Relaxed structures: Fm-3m MgS(100) on R-3m Bi2GeTe4(0001)

6 cells of MgS(100) on 5 of Bi2GeTe4(0001), with [01-1] along [10-10]; the film is strained by +2.4% and −1.4% in the plane and −0.1% along its normal. The learned potential PET-MAD placed the film on the substrate, for up to three pairs of terminations. DFT then relaxed up to 6 Å on each side of the interface, with the rest of the substrate held and the rest of the film rigid, and the same atoms of each slab alone.

The interface (20 Bi, 10 Ge, 42 Mg, 42 S and 40 Te atoms), relaxed in r2SCAN+rVV10:
154
Lattice="0 7.5043 0 -10.8315 -3.7521 0 0 0 57.6" pbc="T T F"
Te -8.662 -2.5 6.899
Te -10.829 1.252 6.899
Te -6.496 1.252 6.899
Te -2.163 1.252 6.899
Te -4.33 5.005 6.899
Bi -10.826 -3.751 8.642
Bi -8.66 0.001 8.642
Bi -4.327 0.001 8.642
Bi -6.493 3.754 8.642
Bi -2.161 3.754 8.642
Te -10.829 -1.249 10.75
Te -6.497 -1.249 10.75
Te -8.663 2.503 10.75
Te -4.331 2.503 10.75
Te -2.164 6.255 10.75
Ge -8.665 -2.501 12.387
Ge -6.499 1.251 12.387
Ge -2.166 1.251 12.387
Ge -4.333 5.003 12.387
Ge 0 5.003 12.387
Te -8.665 0 14.034
Te -4.333 0 14.034
Te 0 0 14.034
Te -6.499 3.752 14.034
Te -2.166 3.752 14.034
Bi -6.499 -1.251 16.127
Bi -8.665 2.501 16.127
Bi -4.333 2.501 16.127
Bi 0 2.501 16.127
Bi -2.166 6.254 16.127
Te -8.665 -2.501 17.872
Te -6.499 1.251 17.872
Te -2.166 1.251 17.872
Te -4.333 5.003 17.872
Te 0 5.003 17.872
Te -8.665 0 20.994
Te -4.333 0 20.994
Te 0 0 20.994
Te -6.499 3.752 20.994
Te -2.166 3.752 20.994
Bi -6.499 -1.251 22.739
Bi -8.665 2.501 22.739
Bi -4.333 2.501 22.739
Bi 0 2.501 22.739
Bi -2.166 6.254 22.739
Te -8.665 -2.501 24.832
Te -6.499 1.251 24.832
Te -2.166 1.251 24.832
Te -4.333 5.003 24.832
Te 0 5.003 24.832
Ge -8.665 0 26.479
Ge -4.333 0 26.479
Ge 0 0 26.479
Ge -6.499 3.752 26.479
Ge -2.166 3.752 26.479
Te -6.503 -1.239 28.114
Te -8.666 2.492 28.134
Te -4.332 2.505 28.121
Te -0.001 2.517 28.11
Te -2.171 6.249 28.129
Bi -8.663 -2.467 30.218
Bi -10.829 1.282 30.2
Bi -6.514 1.283 30.206
Bi -2.181 1.285 30.217
Bi -4.321 5.037 30.213
Te -10.827 -3.725 31.942
Te -8.658 0.015 31.934
Te -4.304 0.02 31.944
Te -6.527 3.776 31.944
Te -2.196 3.77 31.94
S -8.854 -1.849 35.094
S -8.854 1.901 35.088
S -5.242 1.902 35.084
S -1.629 1.902 35.091
S -5.245 5.653 35.086
S -1.632 5.654 35.086
Mg -3.438 0.026 35.228
Mg -10.658 3.778 35.216
Mg -7.048 3.778 35.22
Mg -3.436 3.777 35.243
Mg -10.659 0.026 35.269
Mg -7.049 0.025 35.259
Mg -8.853 -1.857 37.702
S -3.438 0.026 37.743
Mg -8.853 1.909 37.701
Mg -5.242 1.904 37.699
Mg -1.632 1.897 37.7
S -10.659 3.777 37.742
S -7.047 3.778 37.742
S -3.437 3.779 37.747
Mg -5.243 5.652 37.699
Mg -1.633 5.66 37.7
S -10.658 0.027 37.755
S -7.048 0.027 37.752
S -8.853 -1.851 40.323
Mg -10.658 0.025 40.323
Mg -7.048 0.025 40.323
Mg -3.437 0.025 40.323
S -8.853 1.901 40.323
S -5.243 1.901 40.323
S -1.632 1.901 40.323
Mg -10.658 3.777 40.323
Mg -7.048 3.777 40.323
Mg -3.437 3.777 40.323
S -5.243 5.653 40.323
S -1.632 5.653 40.323
Mg -8.853 -1.851 42.911
S -10.658 0.025 42.911
S -7.048 0.025 42.911
S -3.437 0.025 42.911
Mg -8.853 1.901 42.911
Mg -5.243 1.901 42.911
Mg -1.632 1.901 42.911
S -10.658 3.777 42.911
S -7.048 3.777 42.911
S -3.437 3.777 42.911
Mg -5.243 5.653 42.911
Mg -1.632 5.653 42.911
S -8.853 -1.851 45.498
Mg -10.658 0.025 45.498
Mg -7.048 0.025 45.498
Mg -3.437 0.025 45.498
S -8.853 1.901 45.498
S -5.243 1.901 45.498
S -1.632 1.901 45.498
Mg -10.658 3.777 45.498
Mg -7.048 3.777 45.498
Mg -3.437 3.777 45.498
S -5.243 5.653 45.498
S -1.632 5.653 45.498
Mg -8.853 -1.852 48.133
S -10.659 0.022 48.054
S -7.049 0.022 48.054
S -3.438 0.022 48.054
Mg -8.853 1.901 48.133
Mg -5.243 1.901 48.133
Mg -1.632 1.901 48.133
S -10.659 3.774 48.054
S -7.049 3.774 48.054
S -3.438 3.774 48.054
Mg -5.243 5.653 48.133
Mg -1.632 5.653 48.133
Mg -10.662 0.025 50.555
Mg -7.051 0.025 50.555
Mg -3.441 0.025 50.555
Mg -10.662 3.777 50.555
Mg -7.051 3.777 50.555
Mg -3.441 3.777 50.555
S -8.855 -1.855 50.737
S -8.855 1.897 50.737
S -5.244 1.897 50.737
S -1.634 1.897 50.737
S -5.244 5.649 50.737
S -1.634 5.649 50.737

The strained slab of Fm-3m MgS(100) alone (42 Mg and 42 S atoms), relaxed in r2SCAN+rVV10:
84
Lattice="0 7.5043 0 -10.8315 -3.7521 0 0 0 28.8" pbc="T T F"
S -8.853 -1.849 6.559
S -8.853 1.903 6.559
S -5.242 1.903 6.559
S -1.632 1.903 6.559
S -5.242 5.655 6.559
S -1.632 5.655 6.559
Mg -10.658 0.028 6.746
Mg -7.048 0.028 6.746
Mg -3.437 0.028 6.746
Mg -10.658 3.78 6.746
Mg -7.048 3.78 6.746
Mg -3.437 3.78 6.746
Mg -8.852 -1.848 9.179
S -10.658 0.028 9.243
S -7.047 0.028 9.243
S -3.437 0.028 9.243
Mg -8.852 1.904 9.179
Mg -5.242 1.904 9.179
Mg -1.631 1.904 9.179
S -10.658 3.78 9.243
S -7.047 3.78 9.243
S -3.437 3.78 9.243
Mg -5.242 5.656 9.179
Mg -1.631 5.656 9.179
S -8.852 -1.847 11.812
Mg -10.657 0.029 11.812
Mg -7.046 0.029 11.812
Mg -3.436 0.029 11.812
S -8.852 1.905 11.812
S -5.241 1.905 11.812
S -1.631 1.905 11.812
Mg -10.657 3.781 11.812
Mg -7.046 3.781 11.812
Mg -3.436 3.781 11.812
S -5.241 5.657 11.812
S -1.631 5.657 11.812
Mg -8.852 -1.847 14.4
S -10.657 0.029 14.4
S -7.046 0.029 14.4
S -3.436 0.029 14.4
Mg -8.852 1.905 14.4
Mg -5.241 1.905 14.4
Mg -1.631 1.905 14.4
S -10.657 3.781 14.4
S -7.046 3.781 14.4
S -3.436 3.781 14.4
Mg -5.241 5.657 14.4
Mg -1.631 5.657 14.4
S -8.852 -1.847 16.988
Mg -10.657 0.029 16.988
Mg -7.046 0.029 16.988
Mg -3.436 0.029 16.988
S -8.852 1.905 16.988
S -5.241 1.905 16.988
S -1.631 1.905 16.988
Mg -10.657 3.781 16.988
Mg -7.046 3.781 16.988
Mg -3.436 3.781 16.988
S -5.241 5.657 16.988
S -1.631 5.657 16.988
S -10.658 0.025 19.544
S -7.047 0.025 19.544
S -3.437 0.025 19.544
S -10.658 3.777 19.544
S -7.047 3.777 19.544
S -3.437 3.777 19.544
Mg -8.852 -1.848 19.622
Mg -8.852 1.904 19.622
Mg -5.241 1.904 19.622
Mg -1.631 1.904 19.622
Mg -5.241 5.656 19.622
Mg -1.631 5.656 19.622
Mg -10.66 0.028 22.045
Mg -7.05 0.028 22.045
Mg -3.439 0.028 22.045
Mg -10.66 3.78 22.045
Mg -7.05 3.78 22.045
Mg -3.439 3.78 22.045
S -8.853 -1.851 22.226
S -8.853 1.901 22.226
S -5.243 1.901 22.226
S -1.632 1.901 22.226
S -5.243 5.653 22.226
S -1.632 5.653 22.226
